Relaxed structures: amorphous SiO2/HfO2 with an oxide layer of 75% Zr and 25% W

Each slab has the added oxide between SiO2 below and HfO2 above. Learned potentials melted, quenched and relaxed it. DFT then relaxed only its middle, for up to 12 steps.

A slab (Hf24O114Si24W2Zr6), relaxed in r2SCAN:
170
Lattice="10.5 0 0 0 10.5 0 0 0 30" pbc="T T F"
O 6.931 1.698 5.406
O 6.355 4.455 5.636
O 7.755 9.486 5.63
O 8.863 3.273 5.755
O 6.727 7.056 5.905
O 9.401 7.14 5.993
Si 7.271 3.165 6.05
Si 6.895 0.259 6.208
O 0.881 2.665 6.243
O 5.298 10.439 6.21
O 4.234 6.1 6.32
Si 8.002 7.991 6.292
Si 5.842 5.8 6.451
O 1.516 6.285 6.459
O 3.029 1.208 6.828
Si 10.006 3.238 6.892
O 3.01 3.944 6.85
Si 2.876 5.554 7.044
Si 10.464 6.344 6.999
Si 2.219 2.569 7.162
O 10.113 4.796 7.338
Si 4.367 0.51 7.413
O 7.133 3.147 7.663
O 7.339 0.576 7.766
O 8.03 8.326 7.877
O 6.109 5.636 8.038
O 9.803 2.257 8.211
O 5.075 1.674 8.316
O 10.271 7.116 8.423
O 4.183 9.731 8.376
Si 6.678 1.872 8.533
O 2.779 5.827 8.644
O 1.797 2.549 8.742
Si 8.895 7.682 9.081
Si 0.39 2.186 9.443
Si 6.292 6.334 9.487
O 5.357 7.677 9.532
O 7.878 6.565 9.687
Si 4.548 9.058 9.789
O 7.124 2.065 10.055
Si 2.574 5.524 10.166
O 0.885 0.954 10.418
O 9.277 8.578 10.391
O 10.22 3.231 10.467
O 2.977 4.001 10.536
O 1.023 5.774 10.503
O 5.525 10.136 10.486
O 5.82 5.377 10.717
O 3.315 8.92 10.877
O 3.475 6.353 11.223
O 8.753 0.401 11.325
Si 7.643 1.566 11.497
Si 8.77 9.307 11.77
Si 1.438 1.191 11.943
Si 4.822 5.762 11.941
Si 9.809 3.242 12.038
O 7.181 8.981 12.043
Si 5.96 10.036 12.039
O 2.823 2.054 12.107
Si 2.975 3.645 12.114
Si 0.625 5.672 12.051
O 8.279 2.812 12.304
O 9.787 4.836 12.336
O 6.45 1.02 12.436
Si 3.145 9.22 12.492
O 1.875 10.271 12.591
O 0.335 2.136 12.695
O 4.318 4.352 12.745
O 1.719 4.551 12.761
O 0.645 7.058 12.75
O 5.332 6.783 13.015
O 4.67 9.688 12.958
O 9.511 9.056 13.191
O 2.852 8.241 13.745
O 6.295 3.508 14.446
O 8.901 1.022 14.457
Zr 0.841 8.01 14.506
O 9.768 3.689 14.719
O 6.903 8.558 14.691
O 2.749 2.993 14.774
Zr 5.198 7.725 14.826
Zr 8.02 2.733 14.997
Zr 1.079 4.297 14.966
Hf 4.668 4.331 15.131
Zr 8.47 9.77 15.065
O 2.959 5.556 15.223
O 0.543 6.25 15.412
O 6.636 0.722 15.505
O 5.477 6.059 15.713
O 10.217 9.093 15.81
O 2.013 8.22 16.375
O 4.277 0.819 16.522
O 1.246 0.729 16.631
Hf 2.677 2.064 16.569
O 5.122 8.931 16.771
O 7.876 3.043 16.905
O 4.337 3.489 16.902
Zr 2.231 6.315 16.934
W 5.891 0.126 16.982
O 1.441 3.889 16.986
O 7.885 9.856 17.189
Hf 0.953 9.56 17.565
O 7.221 7.285 18.05
O 3.573 6.88 18.306
O 6.009 1.487 18.355
O 9.831 8.32 18.398
O 2.821 2.032 18.628
O 1.065 6.085 18.566
O 2.771 9.645 18.583
O 9.906 2.465 18.728
Hf 8.015 3.551 18.766
W 8.046 8.599 18.781
Hf 4.617 3.394 18.921
O 6.221 9.531 18.929
Hf 4.405 8.603 18.966
Hf 0.909 3.859 19.12
O 6.26 4.367 19.106
O 9.37 4.934 19.12
O 3.043 4.474 19.441
O 0.699 10.472 19.497
O 8.213 10.331 19.978
Hf 2.615 0.728 20.103
Hf 10.066 6.553 20.121
Hf 9.751 1.149 20.195
Hf 2.632 6.303 20.204
Hf 6.228 0.703 20.279
O 4.404 10.248 20.375
O 7.901 2.326 20.506
O 8.289 7.7 20.46
O 1.095 2.293 20.642
O 4.689 2.254 20.599
O 4.269 7.541 20.628
O 1.149 7.702 20.632
O 0.913 5.066 20.748
O 2.786 1.174 22.279
O 6.289 1.175 22.278
O 9.784 1.169 22.276
O 2.781 6.423 22.276
O 6.287 6.425 22.273
O 9.79 6.418 22.274
O 2.787 3.7 22.467
O 6.286 3.701 22.465
O 9.786 3.694 22.47
O 2.787 8.949 22.468
O 9.788 8.946 22.467
O 6.286 8.951 22.465
Hf 1.037 2.581 22.759
Hf 4.536 2.584 22.759
Hf 8.035 2.581 22.76
Hf 1.036 7.829 22.76
Hf 4.535 7.835 22.757
Hf 8.035 7.833 22.755
Hf 2.786 5.167 23.858
Hf 6.287 5.168 23.855
Hf 9.787 5.166 23.859
Hf 2.787 10.416 23.86
Hf 6.287 10.418 23.859
Hf 9.786 10.415 23.859
O 1.034 1.206 24.23
O 4.537 1.209 24.23
O 8.037 1.208 24.234
O 1.034 6.457 24.235
O 4.535 6.459 24.226
O 8.036 6.46 24.226
O 1.038 4.016 24.285
O 4.537 4.018 24.285
O 8.033 4.019 24.285
O 1.037 9.265 24.287
O 4.537 9.267 24.286
O 8.035 9.267 24.282

A slab (Hf24O114Si24W2Zr6), relaxed in r2SCAN:
170
Lattice="10.5 0 0 0 10.5 0 0 0 30" pbc="T T F"
O 0.493 5.216 5.359
O 2.573 7.153 5.547
O 10.473 7.84 5.802
O 10.097 2.412 5.962
Si 1.056 6.641 5.984
O 5.292 7.533 6.066
O 3.752 9.564 6.099
O 7.954 8.522 6.212
Si 0.107 3.94 6.351
O 7.368 5.939 6.426
Si 3.743 7.962 6.399
O 5.491 1.182 6.565
Si 6.806 7.455 6.682
O 10.063 10.273 6.689
O 2.925 1.389 6.838
Si 9.496 8.738 6.754
Si 4.159 0.345 6.991
O 8.011 1.134 7.099
Si 9.605 1.288 7.071
O 1.523 3.655 7.055
O 6.892 3.44 7.219
O 9.396 4.462 7.288
Si 6.64 1.864 7.496
Si 7.82 4.749 7.452
O 1.114 6.364 7.576
Si 2.595 2.684 7.728
O 3.906 3.559 8.047
O 3.295 7.754 7.963
O 6.683 7.696 8.294
O 9.544 8.254 8.315
O 5.128 5.672 8.515
O 4.412 10.347 8.527
O 10.08 1.79 8.565
Si 2.109 6.927 8.708
O 7.615 5.301 8.97
O 6.284 1.548 9.062
O 2.072 2.208 9.165
Si 4.027 4.717 9.168
Si 6.416 6.373 9.178
O 0.887 10.167 9.209
Si 0.803 1.264 9.478
O 2.736 5.638 9.483
Si 10.493 8.831 9.523
Si 5.485 0.284 9.752
O 1.179 7.736 9.777
O 6.767 9.884 10.261
O 4.54 3.919 10.459
O 6.124 6.757 10.715
O 9.413 9.159 10.684
O 0.558 1.553 11.008
O 4.563 0.446 11.132
Si 8.072 9.91 11.268
O 8.498 0.981 11.55
Si 9.86 1.708 12.047
Si 4.37 3.915 12.046
O 9.624 3.289 12.287
Si 6.185 6.386 12.3
O 2.798 4.081 12.41
O 5.25 5.106 12.631
O 7.702 5.915 12.601
Si 4.33 0.922 12.69
O 4.814 2.481 12.679
O 7.71 9.26 12.674
O 2.814 0.668 13.324
O 10.493 0.942 13.33
O 5.662 7.574 13.254
Zr 8.841 4.611 13.478
O 5.46 0.351 13.772
Si 2.482 3.98 13.99
Si 1.405 1.111 14.147
O 7.451 3.378 14.103
O 9.726 6.593 14.334
Hf 6.531 9.037 14.265
O 1.59 2.704 14.352
O 1.663 5.303 14.42
O 3.893 3.94 14.785
Zr 6.747 1.762 14.953
O 7.836 0.073 15.246
O 9.884 4.107 15.293
O 2.838 7.476 15.422
O 7.611 7.699 15.402
O 0.914 0.451 15.552
Si 1.925 6.202 15.724
W 9.226 7.147 15.917
O 5.347 8.894 15.988
O 8.397 2.201 16.305
O 9.753 8.839 16.427
Hf 9.614 0.384 16.526
O 5.849 2.36 16.617
O 0.588 6.47 16.592
Zr 4.327 3.801 16.693
Zr 4.39 7.426 16.706
O 8.518 5.626 16.788
W 9.297 3.725 16.908
O 2.781 5.378 16.906
O 5.524 5.691 16.908
O 2.983 2.454 17.093
O 10.493 2.34 17.372
O 8.135 0.329 18.306
O 7.81 3.83 18.253
O 0.228 0.123 18.427
O 10.289 4.529 18.37
O 2.881 7.632 18.367
Zr 1.767 1.954 18.535
O 2.813 0.18 18.588
Hf 6.716 5.766 18.649
O 7.94 7.479 18.557
O 5.477 7.642 18.576
O 5.584 0.36 18.67
O 5.223 3.819 18.71
Zr 1.526 5.802 18.702
Hf 6.608 2.128 18.797
O 0.294 7.508 18.887
Hf 6.879 9.23 18.956
O 2.215 3.917 19.069
Hf 1.585 9.136 19.074
Hf 4.173 0.368 20.149
Hf 9.46 0.47 20.068
O 8.216 2.173 20.134
Hf 3.901 3.911 20.232
Hf 9.413 3.919 20.156
O 8.215 5.57 20.179
O 3.003 5.841 20.247
Hf 9.314 7.338 20.168
Hf 4.191 7.455 20.166
O 3.051 2.037 20.303
O 0.253 2.177 20.426
O 8.306 9.226 20.369
O 5.578 5.776 20.452
O 3.027 9.113 20.531
O 5.565 2.138 20.575
O 0.261 5.614 20.608
O 5.619 9.168 20.606
O 0.336 9.34 20.654
O 4.419 0.438 22.248
O 9.669 0.436 22.244
O 9.67 3.937 22.24
O 9.668 7.436 22.241
O 4.419 3.942 22.25
O 4.418 7.438 22.251
O 1.699 0.435 22.448
O 6.948 0.435 22.434
O 1.7 3.934 22.444
O 6.949 3.935 22.436
O 1.699 7.437 22.446
O 6.945 7.433 22.442
Hf 0.586 2.184 22.729
Hf 5.834 2.184 22.725
Hf 0.586 5.685 22.726
Hf 5.831 5.683 22.733
Hf 0.585 9.184 22.729
Hf 5.834 9.185 22.728
Hf 3.173 0.435 23.836
Hf 8.419 0.433 23.826
Hf 3.171 3.935 23.837
Hf 8.422 3.932 23.825
Hf 3.171 7.435 23.838
Hf 8.422 7.431 23.827
O 4.469 2.188 24.202
O 7.275 2.182 24.249
O 9.717 2.187 24.2
O 4.468 5.686 24.212
O 9.717 5.682 24.197
O 4.47 9.187 24.206
O 7.277 9.186 24.25
O 9.718 9.181 24.2
O 2.026 2.185 24.261
O 2.026 5.685 24.257
O 7.276 5.681 24.255
O 2.027 9.185 24.26

A slab (Hf24O114Si24W2Zr6), relaxed in r2SCAN:
170
Lattice="10.5 0 0 0 10.5 0 0 0 29" pbc="T T F"
O 1.396 0.926 5.027
O 4.021 1.155 5.069
O 2.792 8.955 5.074
O 6.609 2.054 5.222
O 0.823 3.657 5.332
Si 2.76 0.124 5.487
O 9.337 1.757 5.474
O 4.261 6.503 5.524
O 4.731 3.863 5.597
Si 0.438 2.083 5.717
Si 5.057 2.26 5.755
O 1.676 6.366 5.921
Si 2.963 7.455 5.905
O 9.622 5.495 6.134
Si 7.914 2.068 6.228
Si 0.707 5.04 6.271
Si 5.08 5.308 6.322
O 6.716 5.609 6.335
O 8.079 3.522 6.932
Si 8.201 5.135 6.904
O 2.84 0.066 7.106
O 0.707 1.94 7.299
O 7.493 1.018 7.418
O 5.08 1.998 7.368
O 3.342 8.028 7.382
O 5.368 9.921 7.681
O 1.086 4.467 7.783
O 4.499 5.243 7.851
Si 3.788 9.513 7.875
Si 6.01 0.874 8.097
O 8.447 5.785 8.361
Si 0.792 3.009 8.502
O 2.183 2.869 9.329
Si 4.805 5.311 9.422
O 3.323 9.795 9.445
O 10.192 2.459 9.564
O 6.069 0.952 9.691
O 6.282 5.835 9.749
O 0.736 10.362 9.77
O 8.651 0.434 9.928
Si 7.882 5.89 9.906
O 4.585 3.854 10.038
O 3.696 6.295 9.99
Si 10.155 0.972 10.288
Si 3.252 3.067 10.517
Si 1.97 9.569 10.451
O 1.908 7.963 10.643
Si 7.371 1.038 10.659
O 8.31 7.223 10.726
O 3.831 1.649 10.936
O 8.411 4.71 10.881
Si 3.349 7.318 11.156
O 7.5 2.446 11.342
O 4.505 8.438 11.335
Zr 4.476 10.444 11.578
O 6.801 0.033 11.816
O 2.57 3.866 11.758
O 10.243 1.036 11.868
O 2.42 10.103 11.918
Si 8.108 3.73 12.132
Si 8.33 7.419 12.363
O 3.212 6.501 12.55
O 8.768 8.987 12.618
O 9.484 3.277 12.907
O 6.856 7.291 13.012
O 9.401 6.477 13.124
Si 7.735 10.098 13.125
Si 2.394 3.594 13.347
O 7.107 4.198 13.293
O 4.253 0.614 13.435
O 1.598 2.128 13.354
W 10.309 1.761 13.712
O 8.481 0.84 13.868
O 3.839 3.242 14.031
O 1.518 4.679 14.132
Si 2.999 7.065 14.05
O 3.8 8.528 14.085
O 6.56 9.763 14.157
O 1.48 7.361 14.374
O 0.425 10.494 14.393
Zr 2.483 10.139 14.463
Si 4.337 1.789 14.602
Zr 5.802 7.869 14.642
Zr 10.453 5.956 14.714
O 5.821 1.81 15.14
O 4.043 6.31 15.087
O 10.345 2.508 15.291
Zr 7.169 4.223 15.318
O 3.182 1.14 15.548
O 9.006 4.92 15.686
O 6.735 6.374 15.72
O 8.302 9.03 15.821
Hf 7.316 0.489 15.911
O 7.937 2.531 15.991
O 10.026 7.361 16.207
O 1.927 9.227 16.179
Hf 10.297 9.484 16.163
O 5.745 8.855 16.379
O 9.252 0.641 16.649
O 5.564 4.047 16.713
Zr 4.421 5.651 17.009
Hf 8.074 7.375 17.086
Hf 9.419 2.634 17.406
O 2.899 4.452 17.471
O 6.702 0.927 17.769
O 0.928 1.81 17.836
O 0.349 4.141 18.026
O 3.772 7.311 17.96
O 0.322 9.586 18.105
O 7.742 3.756 18.2
Hf 2.166 8.647 18.238
O 3.879 9.902 18.21
O 6.246 6.524 18.259
Hf 5.417 8.51 18.32
O 3.832 2.335 18.386
Hf 5.909 2.791 18.413
O 7.481 8.876 18.377
W 2.058 3.123 18.545
O 8.961 6.415 18.659
O 1.296 7.058 18.984
O 9.095 1.528 19.152
Hf 0.215 5.565 19.532
Hf 7.474 0.104 19.596
Hf 0.281 0.419 19.645
Hf 7.46 5.258 19.581
Hf 3.886 0.667 19.756
O 5.764 4.194 19.888
O 5.759 1.498 19.962
O 2.067 1.74 19.962
O 1.903 4.255 19.989
O 2.11 9.665 20.043
O 5.628 9.489 20.101
O 9.152 4.396 20.228
O 9.201 9.717 20.209
O 0.378 0.258 21.756
O 3.888 0.258 21.758
O 7.377 0.258 21.759
O 0.382 5.509 21.756
O 3.886 5.506 21.757
O 7.38 5.508 21.757
O 0.382 2.978 21.945
O 3.884 2.977 21.947
O 7.386 2.978 21.949
O 0.378 8.229 21.959
O 3.882 8.228 21.956
O 7.376 8.227 21.958
Hf 2.134 4.092 22.234
Hf 5.634 4.094 22.234
Hf 9.134 4.092 22.235
Hf 2.13 9.34 22.241
Hf 5.63 9.345 22.246
Hf 9.127 9.341 22.243
Hf 0.38 1.505 23.339
Hf 3.882 1.506 23.341
Hf 7.382 1.506 23.343
Hf 0.379 6.751 23.346
Hf 3.88 6.752 23.346
Hf 7.377 6.752 23.347
O 2.13 0.206 23.712
O 5.631 0.209 23.722
O 9.127 0.206 23.715
O 2.13 5.452 23.712
O 5.631 5.455 23.716
O 9.13 5.455 23.714
O 2.131 2.648 23.759
O 5.633 2.652 23.76
O 9.135 2.65 23.765
O 2.13 7.895 23.768
O 5.627 7.899 23.774
O 9.126 7.896 23.77

A slab (Hf24O114Si24W2Zr6), relaxed in r2SCAN:
170
Lattice="10.5 0 0 0 10.5 0 0 0 30" pbc="T T F"
O 1.267 0.123 5.471
O 2.345 2.781 5.642
O 0.49 7.967 5.575
O 6.557 0.323 5.665
O 9.202 10.196 5.711
O 3.813 0.568 5.782
O 9.549 5.747 5.963
Si 0.176 9.542 6.043
Si 2.338 1.19 6.1
O 1.743 5.409 6.128
O 5.148 8.707 6.072
O 7.135 4.186 6.289
Si 5.132 10.328 6.328
O 4.388 4.452 6.356
Si 0.481 6.482 6.361
O 7.004 6.656 6.384
Si 2.765 4.144 6.498
Si 7.849 10.387 6.596
Si 8.097 5.47 6.664
Si 6.256 7.944 7.003
Si 5.749 4.013 7.179
O 7.51 8.94 7.267
O 1.971 1.234 7.684
O 5.652 2.505 7.733
O 0.181 9.492 7.657
O 7.8 0.941 7.857
O 0.517 6.892 7.935
O 5.297 0.058 7.953
O 2.685 3.723 8.068
O 8.501 5.274 8.239
O 5.387 7.601 8.333
Si 6.307 1.23 8.505
O 5.978 4.854 8.57
Si 0.326 8.301 8.725
Si 2.272 2.344 8.813
Si 7.362 5.159 9.372
O 1.619 8.641 9.644
O 0.968 2.812 9.661
O 9.525 8.389 9.718
O 3.286 1.663 9.889
Si 5.69 7.375 9.89
O 6.389 1.346 10.108
O 7.083 6.557 10.104
O 7.842 4.057 10.418
O 5.966 8.799 10.597
O 4.577 6.59 10.802
O 8.599 0.223 10.879
Si 9.241 9.239 11.09
Si 1.033 3.226 11.224
Si 1.637 8.917 11.247
Si 7.256 0.964 11.44
O 1.828 4.67 11.417
Si 3.085 1.177 11.453
O 2.763 10.058 11.562
O 10.027 3.263 11.752
Si 8.479 3.688 11.846
O 0.197 9.472 11.762
O 1.726 7.421 11.886
O 1.786 2.017 11.993
O 8.19 8.429 12.045
Si 6.59 8.79 12.108
O 4.353 1.692 12.295
O 7.608 2.349 12.266
Si 4.878 6.286 12.395
Si 1.928 5.926 12.463
O 6.549 10.39 12.466
O 5.536 4.846 12.68
O 8.583 5.037 12.786
O 5.753 7.612 12.912
O 3.41 6.126 13.173
O 0.763 5.538 13.539
Zr 4.816 3.145 13.591
Si 9.69 5.229 13.979
O 3.011 3.4 14.337
O 9.536 3.733 14.668
O 6.007 2.356 14.899
O 9.514 6.383 15.07
O 4.705 9.999 15.061
O 0.222 9.218 15.284
O 7.378 9.825 15.826
O 0.088 1.687 15.99
Zr 2.011 3.012 15.977
O 5.315 4.695 15.988
Zr 0.321 7.5 16.125
Zr 9.364 10.265 16.34
O 2.957 1.43 16.445
W 9.463 3.128 16.448
Zr 4.18 6.248 16.4
W 5.656 9.718 16.429
O 5.463 7.853 16.496
O 2.38 7.495 16.663
O 8.209 1.592 16.828
Zr 6.069 2.955 16.764
O 2.833 4.662 16.835
O 7.937 4.144 16.879
O 0.322 4.207 16.854
O 9.302 8.316 17.155
O 5.455 0.956 17.279
O 4.432 9.52 18.199
Hf 3.387 0.99 18.304
O 9.83 10.476 18.302
O 4.461 3.035 18.356
O 4.243 6.274 18.423
O 1.91 2.698 18.643
O 9.536 2.864 18.556
O 9.473 6.191 18.628
O 6.964 6.268 18.725
O 7.19 9.751 18.681
O 1.966 9.893 18.653
O 6.978 2.834 18.816
O 1.735 6.289 18.846
Hf 2.895 8.059 18.837
Hf 2.932 4.514 18.905
Hf 8.235 7.889 18.87
Hf 8.254 1.137 19.028
Hf 8.256 4.594 19.067
O 4.473 1.001 20.086
Hf 5.646 9.759 20.108
Hf 0.478 9.974 20.111
Hf 0.454 2.765 20.171
Hf 5.506 2.806 20.203
Hf 0.299 6.318 20.2
Hf 5.543 6.314 20.174
O 9.708 8.219 20.157
O 4.4 8.063 20.274
O 4.393 4.579 20.379
O 9.634 1.121 20.486
O 9.686 4.517 20.485
O 6.916 1.021 20.629
O 1.685 4.489 20.606
O 6.921 4.579 20.648
O 6.932 8.038 20.608
O 1.686 8.143 20.575
O 1.66 1.081 20.673
O 0.533 2.815 22.286
O 5.78 2.821 22.292
O 0.525 6.319 22.29
O 5.777 6.315 22.277
O 0.526 9.81 22.292
O 5.78 9.811 22.285
O 3.057 2.813 22.485
O 8.306 2.817 22.48
O 3.051 6.315 22.478
O 8.304 6.318 22.489
O 3.054 9.813 22.48
O 8.305 9.819 22.493
Hf 1.942 1.063 22.771
Hf 7.193 1.067 22.776
Hf 1.941 4.564 22.769
Hf 7.19 4.568 22.77
Hf 1.937 8.065 22.774
Hf 7.192 8.066 22.77
Hf 4.526 2.815 23.874
Hf 9.777 2.817 23.869
Hf 4.527 6.314 23.862
Hf 9.775 6.316 23.877
Hf 4.526 9.812 23.867
Hf 9.778 9.816 23.879
O 0.571 1.066 24.242
O 5.819 1.064 24.243
O 0.57 4.568 24.242
O 5.82 4.571 24.242
O 5.819 8.061 24.238
O 3.379 1.062 24.298
O 8.63 1.073 24.303
O 3.379 4.566 24.295
O 8.628 4.565 24.299
O 0.569 8.067 24.252
O 3.379 8.064 24.294
O 8.627 8.067 24.304

A slab (Hf24O114Si24W2Zr6), relaxed in r2SCAN:
170
Lattice="10.5 0 0 0 10.5 0 0 0 30" pbc="T T F"
O 7.506 3.908 5.29
O 5.923 6.235 5.479
O 10.264 2.8 5.567
Si 8.931 3.667 6.076
O 4.933 3.802 6.123
Si 6.281 4.722 6.051
O 3.517 6.931 6.108
O 5.306 8.948 6.121
O 1.143 0.468 6.197
O 2.437 2.69 6.204
Si 5.055 7.336 6.345
O 4.754 1.205 6.415
O 9.44 5.187 6.386
Si 0.943 2.064 6.482
O 1.452 8.335 6.603
Si 3.985 2.627 6.752
O 1.377 5.684 6.928
Si 2.263 7.018 7.112
Si 4.836 10.209 7.08
Si 1.723 9.815 7.182
O 8.547 2.899 7.459
O 6.855 5.044 7.54
O 3.308 9.922 7.507
Si 10.419 5.594 7.607
O 5.298 7.05 7.932
O 0.447 2.175 8.052
O 3.798 2.827 8.356
O 10.167 6.987 8.383
O 5.816 10.239 8.386
Si 6.586 6.3 8.524
Si 9.658 3 8.637
O 7.691 7.498 8.589
O 1.031 9.946 8.604
O 2.628 7.058 8.692
O 10.247 4.505 8.789
O 6.231 2.415 9.198
Si 6.256 0.804 9.542
Si 9.043 7.416 9.463
Si 4.682 2.787 9.711
O 9.296 8.914 9.947
O 6.458 5.569 9.97
O 9.267 2.458 10.084
Si 1.143 9.831 10.196
O 7.52 0.279 10.332
Si 2.427 7.115 10.293
O 4.76 1.159 10.391
O 2.479 0.062 10.725
O 8.778 6.448 10.733
O 1.345 8.298 10.663
O 4.052 3.669 10.83
O 1.891 5.724 10.825
O 10.373 0.254 10.908
O 3.871 7.4 10.982
Si 8.701 9.892 11.109
Si 10.237 1.927 11.279
O 1.176 2.559 11.31
Si 7.267 6.128 11.298
Si 3.814 0.374 11.549
O 6.502 7.572 11.489
O 4.833 9.651 11.758
Si 5.029 8.056 11.876
Zr 2.274 4.169 11.955
O 9.309 1.896 12.589
O 7.27 5.182 12.575
O 8.494 9.542 12.57
O 3.515 1.263 12.827
O 0.592 4.628 13.076
O 4.895 7.695 13.457
O 3.298 4.46 13.606
Si 9.656 1.775 14.176
O 0.705 1.344 14.302
O 2.716 9.388 14.31
O 6.599 2.631 14.379
Zr 7.222 4.476 14.495
Si 10.413 4.705 14.497
Hf 2.563 0.897 14.579
O 9.47 3.334 14.715
O 9.208 5.78 14.836
W 4.191 8.487 14.944
O 5.239 10.118 14.868
O 8.761 0.834 15.127
O 5.638 5.503 15.082
O 3.165 6.969 15.328
Zr 3.045 4.904 15.475
Hf 6.553 1.063 15.608
O 3.02 2.651 15.726
O 0.97 4.933 15.724
O 3.06 0.276 16.447
O 5.153 8.047 16.455
O 7.535 4.897 16.655
O 5.202 1.76 16.885
O 7.788 2.357 16.886
Zr 9.323 6.31 16.878
Si 3.593 1.7 16.977
Hf 5.838 6.132 16.972
O 7.443 10.202 17.082
O 4.239 4.836 17.195
Zr 9.142 0.788 17.321
O 7.661 7.38 17.349
O 0.023 7.748 17.385
O 0.502 0.193 17.546
O 3.105 2.202 18.441
Hf 7.742 3.618 18.385
O 9.244 5.201 18.638
Hf 7.322 8.895 18.636
Hf 0.785 9.067 18.709
O 6.131 5.099 18.852
O 2.728 7.735 18.853
O 9.026 2.084 19.002
O 5.48 7.612 18.971
O 9.189 9.802 19.032
O 5.586 10.031 19.12
O 2.669 10.092 19.115
Zr 4.218 3.912 19.196
O 2.494 4.863 19.175
O 6.284 2.636 19.411
W 4.054 8.848 19.609
O 0.464 7.467 20.095
O 7.815 7.538 20.204
Hf 2.381 1.259 20.416
Hf 2.219 6.28 20.429
Hf 9.619 0.895 20.527
Hf 5.783 1.104 20.524
Hf 9.456 6.159 20.468
Hf 6.131 6.296 20.521
O 0.699 2.166 20.557
O 4.073 2.374 20.737
O 0.711 10.148 20.825
O 4.338 5.182 20.891
O 7.605 0.223 20.952
O 7.691 5.037 20.985
O 0.618 5.135 21.042
O 4.016 7.771 21.029
O 4.126 10.283 21.012
O 2.415 0.998 22.628
O 5.916 1.002 22.628
O 9.416 0.997 22.629
O 2.414 6.246 22.612
O 5.911 6.25 22.611
O 9.418 6.246 22.615
O 2.415 3.716 22.812
O 5.917 3.721 22.815
O 9.419 3.716 22.811
O 2.414 8.971 22.819
O 5.916 8.975 22.823
O 9.414 8.97 22.819
Hf 0.667 4.833 23.094
Hf 4.165 4.832 23.093
Hf 7.668 4.832 23.091
Hf 0.665 10.085 23.111
Hf 4.165 10.085 23.11
Hf 7.666 10.086 23.112
Hf 2.416 2.248 24.21
Hf 5.917 2.25 24.21
Hf 9.418 2.25 24.209
Hf 2.414 7.492 24.201
Hf 5.914 7.492 24.201
Hf 9.415 7.494 24.202
O 0.668 0.951 24.587
O 4.166 0.951 24.585
O 7.666 0.953 24.587
O 0.665 3.395 24.628
O 4.164 3.393 24.626
O 7.669 3.395 24.625
O 0.668 6.197 24.571
O 4.163 6.195 24.569
O 7.663 6.198 24.565
O 0.663 8.638 24.632
O 4.163 8.636 24.63
O 7.666 8.638 24.634
